Relaxed structures: amorphous SiO2/HfO2 with an oxide layer of 75% Ho and 25% Dy

Each slab has the added oxide between SiO2 below and HfO2 above. Learned potentials melted, quenched and relaxed it. DFT then relaxed only its middle, for up to 12 steps.

A slab (Dy2Hf24Ho6O108Si24), relaxed in r2SCAN:
164
Lattice="10.5 0 0 0 10.5 0 0 0 29" pbc="T T F"
O 0.8 4.905 5.207
O 2.121 7.28 5.191
O 3.674 9.359 5.496
O 4.831 1.484 5.6
O 0.813 2.128 5.552
O 10.127 7.461 5.562
O 3.021 3.514 5.667
Si 0.868 6.426 5.774
O 6.137 9.443 5.831
Si 1.425 3.586 5.955
O 0.05 10.174 5.965
Si 4.831 10.38 6.074
Si 3.241 7.932 6.162
O 5.405 4.219 6.34
O 4.287 6.705 6.347
Si 4.372 2.923 6.356
Si 9.913 8.779 6.515
O 6.742 6.724 6.583
Si 0.687 0.964 6.702
O 8.355 8.876 6.745
Si 6.857 8.357 6.827
Si 5.452 5.758 6.954
O 2.126 0.716 7.444
O 1.055 6.288 7.393
O 1.073 3.748 7.53
O 2.691 8.242 7.68
O 4.603 10.493 7.667
O 10.264 1.556 7.926
O 4.023 2.496 7.899
O 0.096 8.623 7.977
Si 3.498 0.993 8.297
Si 1.317 7.613 8.283
O 6.269 8.581 8.313
O 5.309 5.519 8.56
Si 0.381 2.865 8.685
O 9.466 3.808 8.713
O 6.741 3.315 9.299
Si 8.276 3.721 9.742
Si 5.983 4.702 9.767
O 1.411 7.283 9.847
Si 6.661 9.043 9.829
O 3.398 0.784 9.862
O 8.028 9.911 10.012
O 7.606 5.284 10.091
O 0.783 2.534 10.186
O 6.965 7.633 10.612
O 5.402 9.695 10.591
O 9.557 6.589 10.798
Si 4.442 0.446 11.081
O 8.844 3.119 11.081
Si 8.007 6.552 11.127
Si 0.388 7.514 11.089
O 10.369 9.028 11.06
O 5.349 4.802 11.207
Si 9.008 9.886 11.371
Si 10.236 2.318 11.498
O 9.662 0.831 11.644
O 5.32 1.665 11.554
O 3.062 5.027 12.252
O 3.46 10.446 12.287
Si 4.497 5.65 12.482
O 0.994 7.045 12.482
O 4.824 7.204 12.454
O 8.166 9.215 12.548
O 0.462 2.94 12.731
O 7.635 6.259 12.679
Ho 5.836 2.938 13.192
Dy 1.275 4.804 13.349
O 7.8 3.661 13.416
Ho 6.336 8.358 13.424
O 5.207 4.969 13.808
Si 8.183 5.133 13.805
Si 3.699 0.042 13.89
O 9.743 5.429 13.995
O 5.25 10.134 14.174
Ho 1.203 8.088 14.389
O 3.193 1.42 14.631
O 2.846 9.41 14.673
O 2.465 6.359 14.936
O 5.964 2.29 15.139
O 0.41 10.11 15.05
O 7.713 5.526 15.341
O 5.706 7.725 15.507
O 0.954 4.465 15.639
O 7.492 9.862 15.64
O 10.216 7.435 15.837
Ho 5.554 5.591 16.003
Hf 1.955 0.293 16.13
Si 2.281 5.277 16.123
Hf 9.689 5.546 16.192
O 3.619 4.398 16.303
Hf 5.662 9.601 16.262
Ho 9.396 9.406 16.405
Ho 4.39 2.291 16.595
Dy 7.704 2.259 16.55
O 3.925 0.085 16.792
O 9.21 3.808 17.14
O 9.393 0.927 17.264
O 6.08 3.748 17.321
O 6.178 0.94 17.43
O 1.482 9.342 17.41
O 1.836 5.921 17.538
O 2.069 1.769 17.651
O 9.137 6.121 18.168
O 5.456 6.069 18.255
O 5.556 9.082 18.347
O 9.094 9.187 18.601
O 7.921 2.389 18.957
O 4.462 2.366 19.083
Hf 9.121 4.037 19.132
Hf 5.487 0.53 19.187
Hf 9.136 0.768 19.173
Hf 5.563 4.171 19.18
Hf 2.017 9.113 19.266
O 0.034 2.455 19.502
Hf 2.031 6.029 19.452
Hf 5.466 7.545 19.539
O 3.363 7.628 19.54
Hf 1.912 1.866 19.572
Hf 9.134 7.532 19.583
O 0.729 7.631 19.702
O 3.498 0.021 19.877
O 0.661 0.099 19.878
O 7.336 4.767 19.937
O 3.724 4.957 19.927
O 7.27 0.094 19.993
O 0.336 5.029 19.955
O 7.286 7.44 20.161
O 2.051 3.647 21.539
O 5.548 3.648 21.541
O 9.05 3.643 21.543
O 2.051 8.895 21.555
O 5.549 8.896 21.555
O 9.05 8.892 21.554
O 2.051 0.921 21.742
O 5.553 0.921 21.745
O 9.051 0.915 21.747
O 2.05 6.173 21.74
O 5.556 6.173 21.745
O 9.053 6.171 21.741
Hf 0.301 5.058 22.025
Hf 3.802 5.061 22.025
Hf 7.303 5.059 22.028
Hf 0.302 10.306 22.038
Hf 3.801 10.308 22.038
Hf 7.3 10.306 22.04
Hf 2.052 2.397 23.124
Hf 5.552 2.397 23.126
Hf 9.052 2.392 23.127
Hf 2.052 7.64 23.134
Hf 5.553 7.642 23.136
Hf 9.053 7.639 23.134
O 0.304 3.687 23.496
O 3.798 3.689 23.496
O 7.297 3.685 23.498
O 0.302 8.934 23.51
O 3.8 8.934 23.51
O 7.297 8.933 23.512
O 0.302 1.248 23.557
O 3.802 1.25 23.555
O 7.302 1.247 23.56
O 0.301 6.493 23.556
O 3.801 6.494 23.554
O 7.307 6.492 23.559

A slab (Dy2Hf24Ho6O108Si24), relaxed in r2SCAN:
164
Lattice="10.5 0 0 0 10.5 0 0 0 29" pbc="T T F"
O 8.537 1.519 5.234
O 7.318 6.586 5.336
O 7.627 9.33 5.27
O 8.149 4.062 5.509
O 9.685 7.836 5.466
O 0.241 3.421 5.577
O 1.026 5.926 5.74
Si 9.214 2.897 5.893
O 5.529 4.662 5.881
Si 8.112 7.9 5.9
Si 7.677 0.293 5.965
O 2.837 4.144 6.128
Si 7.079 5.138 6.07
Si 0.442 7.311 6.319
O 6.146 0.677 6.398
Si 1.261 4.443 6.378
O 1.574 8.473 6.585
Si 4.309 4.074 6.806
O 4.557 2.524 7.119
O 8.451 0.153 7.382
O 9.367 2.627 7.491
O 7.882 7.853 7.521
Si 5.653 1.527 7.717
O 7.405 5.312 7.662
O 10.353 6.924 7.77
O 3.285 7.091 7.882
O 0.984 4.418 7.998
Si 2.449 8.462 7.968
O 4.376 4.827 8.241
Si 8.473 1.536 8.251
O 7.002 2.208 8.321
O 3.362 9.729 8.316
Si 7.291 6.694 8.51
Si 0.526 5.796 8.719
O 5.745 7.101 8.659
Si 4.351 6.326 8.817
O 5.381 0.519 8.945
O 1.374 8.238 9.157
Si 4.068 10.369 9.644
O 8.854 1.162 9.798
O 8.094 6.585 9.885
O 0.719 5.772 10.221
O 3.393 1.146 10.335
O 3.802 6.557 10.316
O 0.597 10.237 10.466
Si 0.838 8.636 10.65
O 4.357 9.138 10.618
Si 10.231 1.042 10.788
O 0.377 2.452 10.77
O 9.929 7.976 11.103
Si 8.808 6.793 11.367
Si 3.663 7.842 11.37
O 2.877 3.539 11.495
O 2.088 8.286 11.59
Si 3.518 2.112 11.674
Ho 7.251 1.347 11.823
Ho 0.894 4.25 11.832
O 5.194 2.437 11.952
O 9.274 5.395 11.962
O 9.43 0.725 12.184
O 6.804 9.848 12.161
O 7.684 7.34 12.448
O 4.365 7.484 12.721
O 7.382 3.33 12.81
O 3.034 1.231 12.914
O 1.891 5.855 13.091
Si 7.324 8.752 13.179
Si 5.82 3.347 13.268
O 5.416 4.829 13.627
Si 9.277 0.306 13.78
O 8.867 9.186 13.807
O 0.126 4.235 14.041
O 7.883 1.013 14.093
Ho 8.456 4.903 14.114
Ho 3.799 6.092 14.189
Si 0.83 5.686 14.306
O 10.012 6.624 14.36
O 5.588 2.342 14.527
O 0.068 0.682 14.611
O 6.496 8.61 14.567
Dy 3.588 1.482 14.901
O 2.912 3.448 15.302
O 4.08 7.989 15.489
O 1.783 5.959 15.593
O 7.784 6.415 15.736
Hf 9.319 7.984 15.707
O 0.722 8.626 15.686
O 8.357 3.377 15.801
Si 5.431 8.823 15.802
Ho 6.981 1.527 16.066
O 5.251 10.434 16.08
Hf 0.533 0.053 16.466
O 2.552 0.294 16.485
O 9.036 9.844 16.725
Ho 2.392 7.775 16.875
Hf 2.289 4.192 16.974
O 6.087 8.223 17.188
O 3.526 5.703 17.269
O 5.267 2.293 17.482
Hf 9.282 3.355 17.529
O 0.369 4.735 17.493
O 0.102 1.762 17.61
O 9.385 7.26 17.557
Hf 7.44 6.478 17.715
Hf 3.856 0.814 18.124
O 7.806 2.096 18.121
O 2.587 2.412 18.07
O 5.795 5.278 18.141
O 0.947 9.251 18.136
O 3.704 9.129 18.345
O 8.144 4.708 18.503
Hf 6.345 3.424 18.767
Dy 9.301 9.058 18.98
O 2.238 7.032 19.115
Hf 4.006 5.592 19.232
O 7.442 7.946 19.212
Hf 5.66 8.87 19.215
O 2.296 4.518 19.294
Hf 0.62 5.583 19.425
Hf 1.071 1.949 19.488
O 5.284 0.284 19.601
O 2.548 0.493 19.718
Hf 2.016 9.014 19.737
O 10.347 3.665 19.878
O 10.346 0.352 19.967
O 4.816 3.822 19.963
O 4.755 7.316 19.987
O 10.364 7.419 20.018
O 1.038 2.074 21.589
O 6.285 2.078 21.568
O 1.036 5.578 21.591
O 6.284 5.582 21.57
O 1.038 9.08 21.59
O 6.283 9.089 21.566
O 3.756 2.081 21.772
O 9.011 2.075 21.776
O 3.754 5.582 21.768
O 9.011 5.579 21.779
O 3.754 9.082 21.77
O 9.01 9.078 21.774
Hf 4.871 7.333 22.049
Hf 4.873 0.332 22.051
Hf 10.128 0.327 22.071
Hf 4.872 3.832 22.051
Hf 10.125 3.827 22.073
Hf 10.127 7.33 22.073
Hf 2.292 2.078 23.171
Hf 7.533 2.076 23.157
Hf 2.293 5.579 23.171
Hf 7.534 5.58 23.158
Hf 2.293 9.079 23.171
Hf 7.534 9.08 23.155
O 0.997 0.331 23.548
O 6.241 0.336 23.527
O 0.996 3.829 23.547
O 6.24 3.833 23.525
O 0.997 7.331 23.548
O 6.241 7.339 23.52
O 3.442 0.328 23.588
O 8.683 0.326 23.59
O 3.44 3.831 23.586
O 8.68 3.826 23.589
O 3.441 7.329 23.587
O 8.681 7.33 23.591

A slab (Dy2Hf24Ho6O108Si24), relaxed in r2SCAN:
164
Lattice="10.5 0 0 0 10.5 0 0 0 29" pbc="T T F"
O 0.289 7.352 5.161
O 8.168 8.371 5.16
O 7.539 0.433 5.32
O 5.524 9.154 5.291
O 8.546 5.795 5.369
O 2.95 8.216 5.366
O 7.878 3.098 5.695
Si 9.219 7.242 5.694
Si 7.068 9.426 5.761
O 3.415 0.221 6.022
Si 4.06 9.236 6.021
O 9.895 1.526 6.088
O 10.325 4.081 6.066
Si 1.636 7.568 6.088
Si 8.265 1.59 6.197
O 1.94 2.366 6.215
Si 8.732 4.411 6.188
Si 0.412 2.685 6.631
O 2.099 6.208 6.86
Si 2.875 1.327 7.066
O 9.375 7.399 7.312
O 1.203 8.597 7.277
O 7.112 9.356 7.393
O 4.313 8.902 7.572
O 4.19 2.051 7.711
O 8.316 4.594 7.732
O 7.849 1.303 7.775
O 9.588 9.929 8.025
Si 10.303 8.498 8.075
O 1.874 0.763 8.256
O 0.317 2.795 8.26
O 5.764 4.244 8.261
O 3.12 4.274 8.286
Si 2.657 5.803 8.335
Si 8.041 10.284 8.361
Si 4.426 3.384 8.614
O 3.954 6.67 8.791
Si 7.256 4.397 8.954
Si 4.456 8.183 8.979
Si 1.01 1.739 9.27
O 1.402 5.864 9.343
O 5.948 8.069 9.538
O 0.094 8.135 9.612
O 7.441 5.733 9.837
O 7.54 10.108 9.849
O 7.441 3.14 10.023
O 3.625 9.072 10.063
O 10.37 1.087 10.213
O 4.494 3.018 10.211
O 1.984 2.464 10.341
Si 0.631 6.816 10.384
Si 6.787 8.912 10.633
O 9.831 6.122 11.02
Si 8.21 6.336 11.142
Si 3.349 2.381 11.196
O 7.895 7.933 11.241
Si 4.097 9.773 11.45
O 3.721 0.828 11.515
Si 7.79 2.629 11.525
O 1.724 7.206 11.489
O 5.693 9.562 11.648
Si 9.905 1.472 11.739
O 8.283 1.064 11.796
O 9.381 3.108 11.887
O 7.715 5.607 12.449
O 3.263 3.186 12.587
O 3.245 9.022 12.629
O 6.791 3.085 12.73
Si 2.769 7.411 12.695
O 0.484 0.978 12.796
O 3.936 6.344 12.852
Ho 5.068 4.528 13.376
Dy 8.399 4.256 13.958
O 1.813 7.577 14.005
Ho 1.175 9.861 14.249
O 7.086 8.598 14.294
Ho 1.897 2.967 14.457
O 10.264 3.318 14.625
O 9.597 9.848 14.642
O 6.533 5.285 14.813
O 4.373 3.316 15.158
Si 8.157 9.358 15.174
O 1.265 1.113 15.44
O 2.029 4.91 15.432
Dy 6.261 7.175 15.732
Ho 9.633 1.57 15.762
Hf 2.214 6.817 15.837
O 7.624 0.268 15.897
Ho 5.852 1.721 15.884
O 7.814 3.057 15.875
O 4.499 0.018 16.015
O 4.13 6.681 16.061
O 1.28 8.68 16.299
O 8.226 8.404 16.55
Ho 4.103 4.519 16.98
O 9.791 2.854 17.631
O 5.823 3.195 17.608
Hf 7.775 4.069 17.622
O 6.479 5.773 17.617
O 2.426 3.287 17.749
O 9.646 0.151 17.806
O 9.464 5.458 17.803
O 2.065 5.936 17.751
O 2.524 0.584 17.919
Hf 4.325 10.008 17.859
O 6.114 0.664 17.951
O 5.801 8.51 18.03
Hf 1.052 9.695 18.009
Hf 7.659 9.752 18.044
Hf 0.734 4.265 18.171
O 2.946 8.613 18.491
O 0.503 8.084 19.122
O 7.817 2.899 19.278
Hf 6.203 6.873 19.268
O 7.98 8.129 19.259
Hf 9.596 1.632 19.365
Hf 2.581 1.959 19.403
Hf 5.892 2.049 19.445
Hf 9.461 6.773 19.376
Hf 2.395 6.979 19.405
O 4.29 6.165 19.643
O 0.748 2.958 19.703
O 4.231 3.07 19.699
O 0.784 0.394 19.846
O 7.917 0.357 19.824
O 4.337 0.485 19.799
O 0.747 5.602 19.86
O 7.758 5.637 19.891
O 2.542 1.586 21.498
O 6.039 1.583 21.497
O 9.542 1.581 21.497
O 2.535 6.834 21.493
O 6.041 6.832 21.495
O 9.544 6.831 21.495
O 2.54 4.308 21.688
O 6.042 4.306 21.688
O 9.541 4.303 21.684
O 2.542 9.56 21.689
O 6.041 9.556 21.687
O 9.541 9.555 21.686
Hf 0.792 0.176 21.98
Hf 4.292 0.177 21.981
Hf 7.792 0.174 21.979
Hf 0.79 5.425 21.977
Hf 4.291 5.424 21.976
Hf 7.793 5.423 21.977
Hf 2.54 2.84 23.081
Hf 6.041 2.838 23.08
Hf 9.541 2.839 23.079
Hf 2.539 8.088 23.077
Hf 6.04 8.089 23.076
Hf 9.541 8.088 23.078
O 7.791 1.547 23.449
O 4.287 6.798 23.444
O 7.793 6.797 23.447
O 0.791 1.548 23.452
O 4.292 1.549 23.453
O 0.789 3.99 23.506
O 4.29 3.99 23.506
O 7.792 3.989 23.507
O 0.79 6.797 23.451
O 0.79 9.239 23.507
O 4.291 9.239 23.506
O 7.79 9.238 23.506

A slab (Dy2Hf24Ho6O108Si24), relaxed in r2SCAN:
164
Lattice="10.5 0 0 0 10.5 0 0 0 29" pbc="T T F"
O 8.62 4.161 5.091
O 0.747 5.16 5.249
O 5.714 4.137 5.283
O 2.702 7.331 5.376
O 5.277 7.773 5.563
O 3.892 2.138 5.711
O 7.341 6.293 5.7
Si 7.195 4.681 5.761
Si 10.064 4.243 5.911
O 3.81 9.864 5.888
O 3.202 4.806 5.999
Si 2.022 5.938 5.966
Si 4.367 3.67 6.134
Si 3.845 8.242 6.131
O 0.061 2.708 6.26
O 7.486 8.92 6.349
Si 6.628 7.547 6.417
O 9.301 0.423 6.529
Si 3.911 0.792 6.669
Si 8.727 9.537 7.18
O 7.202 4.192 7.299
O 1.394 6.51 7.348
O 9.757 8.275 7.262
Si 9.943 1.676 7.384
O 9.688 4.899 7.362
O 2.667 0.768 7.68
O 5.21 1.019 7.665
O 4.679 3.568 7.723
O 3.847 7.892 7.735
O 6.277 7.185 7.984
Si 0.535 7.675 8.069
Si 8.517 4.153 8.219
O 8.979 2.593 8.336
O 1.433 8.998 8.313
O 0.371 0.977 8.515
O 8.257 10.079 8.631
Si 1.675 0.043 8.717
Si 5.148 2.332 8.652
Si 4.896 7.31 8.841
O 6.484 2.458 9.483
O 10.429 7.224 9.491
O 3.907 2.183 9.689
O 8.232 4.316 9.817
O 4.285 6.128 9.777
O 5.257 8.453 9.939
O 2.301 0.029 10.2
Si 8.406 0.027 10.178
Si 7.664 2.893 10.522
O 8.691 1.568 10.592
O 9.568 9.546 10.748
Si 9.808 7.925 10.824
Si 3.239 2.938 10.936
O 6.952 10.272 10.876
O 1.748 3.473 10.989
O 8.302 7.264 11.009
Si 5.744 9.286 11.198
Si 4.55 5.641 11.342
O 4.289 4.062 11.435
O 6.117 5.915 11.589
Si 2.981 0.153 11.65
O 4.474 10.054 11.799
O 7.166 3.097 12.005
O 3.123 1.726 12.102
O 0.224 7.574 12.055
Si 7.209 6.93 12.151
O 3.697 6.37 12.534
O 6.368 8.366 12.45
O 1.982 9.927 12.671
Ho 1.19 3.018 13.02
O 9.849 3.933 12.972
Ho 10.171 6.017 13.309
O 7.939 6.484 13.5
O 0.018 1.127 13.628
Ho 8.319 2.662 13.707
O 1.664 5.075 13.702
Si 1.177 0.013 13.937
Si 3.007 5.949 13.977
Ho 6.691 9.311 14.637
O 3.955 4.943 14.84
O 0.448 9.364 14.804
O 2.26 0.846 14.851
O 2.63 7.225 14.936
O 7.648 0.936 14.995
O 7.462 3.875 15.249
O 9.904 6.712 15.329
O 6.026 7.279 15.411
O 4.784 9.66 15.384
Ho 7.738 5.944 15.713
Ho 9.626 0.357 15.99
O 10.12 2.706 16.038
O 4.498 2.335 16.134
Hf 0.918 7.759 16.131
Hf 3.586 0.518 16.298
O 8.072 9.112 16.253
Hf 4.469 7.821 16.559
Dy 6.752 2.33 16.692
Hf 3.881 4.216 16.652
O 2.831 9.078 16.968
O 0.947 6.096 17.33
Hf 0.087 4.033 17.351
O 3.663 6.146 17.406
O 0.253 9.211 17.427
O 5.721 4.342 17.461
O 5.66 0.465 17.643
O 8.858 5.118 17.63
O 8.515 0.806 17.81
O 2.268 0.95 17.818
O 2.166 3.855 17.814
O 5.724 8.293 17.989
Hf 7.396 9.302 18.112
Hf 1.686 9.681 18.749
O 8.528 7.874 18.847
O 10.312 2.853 18.956
Hf 2.214 6.001 18.987
O 2.215 7.861 19.231
O 6.99 2.538 19.253
O 4.311 2.607 19.27
Hf 8.957 6.1 19.369
Hf 5.372 0.931 19.509
Hf 5.613 4.192 19.464
Hf 8.915 1.564 19.579
Dy 2.088 2.249 19.583
O 7.274 0.02 19.937
O 3.575 0.127 19.944
O 0.289 0.377 19.885
O 3.845 5.154 19.935
O 0.33 5.476 19.875
O 7.236 5.305 19.973
O 2 3.768 21.591
O 5.498 3.774 21.589
O 9.007 3.768 21.591
O 2.003 9.018 21.599
O 5.502 9.022 21.596
O 9.011 9.017 21.6
O 1.999 1.046 21.794
O 5.5 1.048 21.788
O 9.003 1.044 21.793
O 2.001 6.296 21.792
O 5.503 6.3 21.784
O 9.004 6.297 21.788
Hf 0.252 5.183 22.077
Hf 3.752 5.186 22.073
Hf 7.252 5.187 22.072
Hf 0.252 10.432 22.085
Hf 3.749 10.434 22.081
Hf 7.25 10.435 22.081
Hf 2 2.523 23.179
Hf 5.499 2.523 23.173
Hf 9.001 2.521 23.177
Hf 2.003 7.769 23.183
Hf 5.504 7.77 23.179
Hf 9.005 7.768 23.182
O 3.749 3.818 23.547
O 7.249 3.817 23.543
O 0.249 1.375 23.607
O 3.751 1.378 23.603
O 7.248 1.377 23.601
O 0.25 3.817 23.552
O 0.252 6.622 23.605
O 3.756 6.623 23.601
O 7.253 6.624 23.6
O 0.255 9.064 23.562
O 3.751 9.066 23.555
O 7.254 9.066 23.552

A slab (Dy2Hf24Ho6O108Si24), relaxed in r2SCAN:
164
Lattice="10.5 0 0 0 10.5 0 0 0 29" pbc="T T F"
O 6.755 5.609 5.285
O 3.919 6.022 5.276
O 9.316 6.219 5.293
O 10.026 8.776 5.292
O 8.464 3.611 5.46
O 1.366 6.71 5.458
O 8.96 0.891 5.674
Si 8.218 5.173 5.859
Si 10.4 7.28 5.86
O 2.693 2.35 5.972
O 5.055 3.831 6.026
Si 5.292 5.45 5.959
O 0.951 0.298 6.14
Si 9.948 10.167 6.142
Si 2.692 6.386 6.31
Si 8.991 2.382 6.379
Si 4.161 2.634 6.644
O 4.995 1.237 6.667
Si 1.38 1.749 6.738
O 0.071 2.704 6.651
O 3.12 7.67 7.204
O 5.401 6.365 7.326
O 5.299 9.043 7.278
O 2.547 5.173 7.403
O 8.339 5.241 7.478
O 10.437 7.407 7.49
O 9.418 9.768 7.64
O 8.08 2.36 7.733
Si 5.199 0.071 7.793
Si 4.609 7.704 7.861
O 3.86 3.095 8.166
O 1.715 1.569 8.301
O 6.625 0.3 8.5
Si 9.597 8.398 8.49
Si 3.162 4.442 8.731
O 3.906 0.121 8.771
O 8.208 7.57 8.759
Si 8.342 5.941 8.919
Si 7.474 1.569 8.991
O 1.749 9.7 9.229
Si 2.506 0.601 9.283
O 4.679 7.837 9.47
O 7.186 5.036 9.68
O 4.013 5.414 9.682
O 2.063 3.87 9.847
O 8.719 1.121 9.919
O 6.503 2.54 9.86
O 10.332 8.396 9.905
O 9.478 6.007 10.121
O 2.296 7.346 10.443
Si 1.344 8.655 10.361
Si 3.853 6.855 10.456
O 2.683 1.406 10.675
Si 7.006 3.832 10.764
Si 1.815 2.772 11.042
O 0.27 2.311 11.126
Si 9.245 1.84 11.277
O 8.369 3.21 11.511
Si 9.161 6.87 11.553
O 1.31 9.487 11.727
O 8.777 8.489 11.827
O 4.431 6.61 11.934
O 5.99 4.04 11.995
O 7.823 6.157 12.079
O 4.006 9.314 12.231
O 9.073 0.702 12.424
O 0.037 6.687 12.419
O 2.349 3.228 12.492
O 6.724 9.925 12.557
Si 8.333 9.759 12.732
Si 2.492 9.535 12.817
Ho 4.044 4.594 12.87
Dy 4.947 0.717 12.992
Ho 5.634 7.991 13.311
O 2.704 0.482 13.53
Ho 7.457 5.034 13.811
O 2.109 8.476 13.954
O 4.505 2.517 14.216
Hf 0.578 6.334 14.253
O 8.613 9.486 14.324
O 9.665 4.907 14.419
O 2.413 5.366 14.409
O 5.258 5.036 14.553
O 7.383 7.181 14.552
Ho 2.359 2.268 14.816
O 5.126 10.059 14.811
O 4.482 7.487 15.012
O 7.328 3.184 15.174
Si 8.461 8.152 15.306
O 9.927 7.457 15.427
Hf 3.321 9.155 15.56
Hf 5.446 3.35 15.869
Hf 3.683 5.887 15.985
O 0.876 3.066 16.145
O 2.179 0.274 16.211
Ho 9.261 3.651 16.157
O 2.257 7.473 16.17
O 3.364 3.64 16.356
O 7.86 8.712 16.714
Ho 6.33 10.271 16.822
O 5.356 5.096 17.088
O 5.391 1.774 17.226
O 4.616 9.089 17.225
O 9.695 1.573 17.39
O 8.018 4.88 17.416
O 0.137 5.314 17.381
O 0.034 9.025 17.536
Hf 0.788 0.374 17.741
Hf 1.682 3.869 17.777
Hf 1.14 7.266 17.829
O 2.631 5.671 17.868
O 2.386 1.95 18.476
O 7.623 0.166 18.73
O 2.324 8.591 18.746
Hf 6.388 5.199 18.784
Dy 8.774 8.672 18.938
Hf 4.313 1.843 18.994
Hf 9.33 5.191 19.026
Hf 4.206 8.599 19.121
Hf 8.761 1.71 19.203
O 7.844 6.63 19.221
O 7.932 3.549 19.41
O 0.198 3.581 19.39
O 5.212 3.533 19.51
O 5.243 6.939 19.459
O 10.459 6.969 19.488
O 4.955 10.498 19.5
O 10.375 0.228 19.559
O 4.003 1.755 21.193
O 9.253 1.76 21.191
O 4.007 5.255 21.193
O 9.256 5.261 21.192
O 4.009 8.761 21.196
O 9.26 8.753 21.194
O 1.278 1.754 21.387
O 6.527 1.756 21.39
O 1.282 5.255 21.389
O 6.532 5.256 21.387
O 1.287 8.754 21.387
O 6.534 8.754 21.389
Hf 0.167 0.003 21.674
Hf 5.415 0.004 21.678
Hf 0.164 3.505 21.674
Hf 5.413 3.506 21.677
Hf 0.166 7.006 21.677
Hf 5.417 7.005 21.678
Hf 2.749 1.754 22.776
Hf 7.998 1.756 22.775
Hf 2.749 5.253 22.777
Hf 8.001 5.255 22.777
Hf 2.752 8.754 22.779
Hf 8.003 8.754 22.777
O 9.293 0.007 23.142
O 4.04 3.505 23.145
O 9.291 3.508 23.143
O 4.044 7.002 23.146
O 9.295 7.005 23.149
O 1.602 0.003 23.203
O 4.044 0.006 23.151
O 6.853 0.004 23.204
O 1.6 3.503 23.203
O 6.851 3.507 23.204
O 1.603 7.005 23.207
O 6.854 7.005 23.206

A slab (Dy2Hf24Ho6O108Si24), relaxed in r2SCAN:
164
Lattice="10.5 0 0 0 10.5 0 0 0 29" pbc="T T F"
O 10.09 9.16 5.137
O 9.346 1.275 5.221
O 10.116 6.56 5.206
O 9.196 4.045 5.352
O 2.081 8.043 5.446
Si 0.441 7.893 5.718
O 7.469 5.895 5.887
Si 9.2 10.285 5.913
Si 9.087 5.543 5.998
O 4.703 9.292 6.037
O 7.614 9.796 6.009
Si 9.341 2.633 6.142
O 5.853 1.203 6.203
O 4.55 5.86 6.193
Si 3.198 8.731 6.518
Si 6.062 10.117 6.548
O 5.995 3.833 6.664
Si 6.083 5.442 6.66
O 0.166 2.857 7.044
Si 6.465 2.39 7.146
O 8.076 2.392 7.121
O 2.293 9.936 7.113
O 10.027 10.475 7.318
Si 3.392 6.002 7.395
O 0.282 7.858 7.36
O 1.754 5.787 7.461
O 9.614 5.577 7.574
O 3.493 7.612 7.671
Si 1.002 10.329 8.012
O 6.267 6.156 8.103
Si 0.398 6.431 8.17
O 6.15 9.936 8.165
O 3.85 4.76 8.364
O 1.461 1.271 8.594
Si 0.568 2.601 8.586
O 6.029 2.026 8.664
O 1.507 3.759 9.195
O 0.85 9.425 9.347
Si 6.266 0.591 9.377
O 9.765 2.397 9.495
Si 3.1 3.876 9.54
Si 6.223 6.576 9.646
O 0.455 6.38 9.749
O 3.597 2.346 9.761
O 7.729 7.052 10.138
O 5.083 7.596 10.055
O 7.712 0.802 10.173
O 5.168 0.441 10.559
Si 8.611 2.202 10.591
O 7.808 3.618 10.597
O 5.852 5.269 10.598
O 2.655 0.011 10.927
Si 3.751 1.202 10.906
O 3.313 4.661 10.91
Si 1.348 9.57 10.881
O 1.808 7.985 11.23
Si 0.723 6.71 11.317
Dy 3.781 6.79 11.521
Si 6.813 4.411 11.598
Si 8.195 7.073 11.687
O 9.781 7.103 11.898
O 0.181 9.929 11.877
O 9.094 1.864 12.057
O 1.454 5.677 12.251
O 3.716 1.92 12.362
O 7.531 5.724 12.416
O 6.118 3.452 12.633
O 7.627 8.299 12.565
Ho 8.753 10.37 12.588
Ho 2.82 4.033 12.958
O 4.578 8.294 12.984
O 4.285 5.611 13.434
Ho 5.383 1.932 13.883
O 7.065 0.48 14.043
Ho 6.249 7.186 14.002
O 2.133 8.74 14.095
Si 3.73 8.607 14.32
O 9.616 10.178 14.755
O 3.86 3.264 14.891
O 2.06 4.993 14.918
O 4.337 10.053 14.914
O 8.73 4.796 15.053
O 4.296 7.426 15.345
O 6.615 2.969 15.472
Hf 3.958 5.337 15.493
Hf 0.865 9.435 15.505
O 6.193 5.569 15.575
O 6.912 8.508 15.604
Si 7.345 4.41 15.708
Hf 7.848 10.261 15.671
Dy 0.138 5.443 15.786
O 2.225 0.716 15.965
O 10.486 7.687 16.071
Si 3.648 10.378 16.373
O 2.631 8.948 16.554
Ho 2.686 2.692 16.793
O 4.554 1.276 16.913
O 7.542 1.108 17.183
O 0.983 3.933 17.32
O 4.561 3.921 17.384
O 7.543 4.175 17.364
O 3.026 5.916 17.415
Hf 6.145 2.571 17.515
O 8.267 9.314 17.619
O 4.537 9.525 17.631
O 0.459 9.723 17.55
O 9.774 5.844 17.845
Ho 6.337 8.129 17.751
Hf 9.807 7.943 18.06
Hf 2.952 7.848 18.154
O 2.637 1.286 18.794
O 4.745 7.043 18.838
O 7.887 7.04 18.774
O 1.167 7.143 18.84
Hf 0.908 5.056 18.959
Hf 4.393 5.102 19.047
Hf 8.016 0.236 19.106
O 9.703 1.313 19.147
Hf 8.111 5.133 19.086
Hf 0.851 0.283 19.192
Hf 4.449 0.298 19.235
O 6.1 1.509 19.251
O 6.219 4.268 19.543
O 2.699 4.226 19.631
O 2.778 9.31 19.642
O 6.252 9.461 19.588
O 9.747 4.156 19.704
O 9.733 9.257 19.704
O 0.963 0.055 21.286
O 4.475 0.05 21.291
O 7.975 0.055 21.288
O 0.958 5.303 21.284
O 4.474 5.3 21.285
O 7.962 5.306 21.287
O 0.963 2.779 21.477
O 4.466 2.774 21.475
O 7.964 2.779 21.479
O 0.969 8.03 21.473
O 4.471 8.027 21.478
O 7.97 8.028 21.484
Hf 2.715 3.893 21.765
Hf 6.215 3.897 21.769
Hf 9.713 3.898 21.767
Hf 2.72 9.146 21.77
Hf 6.222 9.145 21.773
Hf 9.719 9.15 21.77
Hf 0.964 1.313 22.869
Hf 4.467 1.312 22.87
Hf 7.967 1.312 22.87
Hf 0.966 6.563 22.864
Hf 4.469 6.559 22.867
Hf 7.968 6.56 22.871
O 2.717 0.021 23.237
O 6.223 0.022 23.241
O 9.72 0.021 23.244
O 2.716 5.27 23.229
O 6.217 5.27 23.243
O 9.713 5.271 23.239
O 2.716 2.462 23.295
O 6.213 2.463 23.299
O 9.714 2.464 23.297
O 2.717 7.71 23.295
O 6.217 7.712 23.3
O 9.722 7.713 23.297
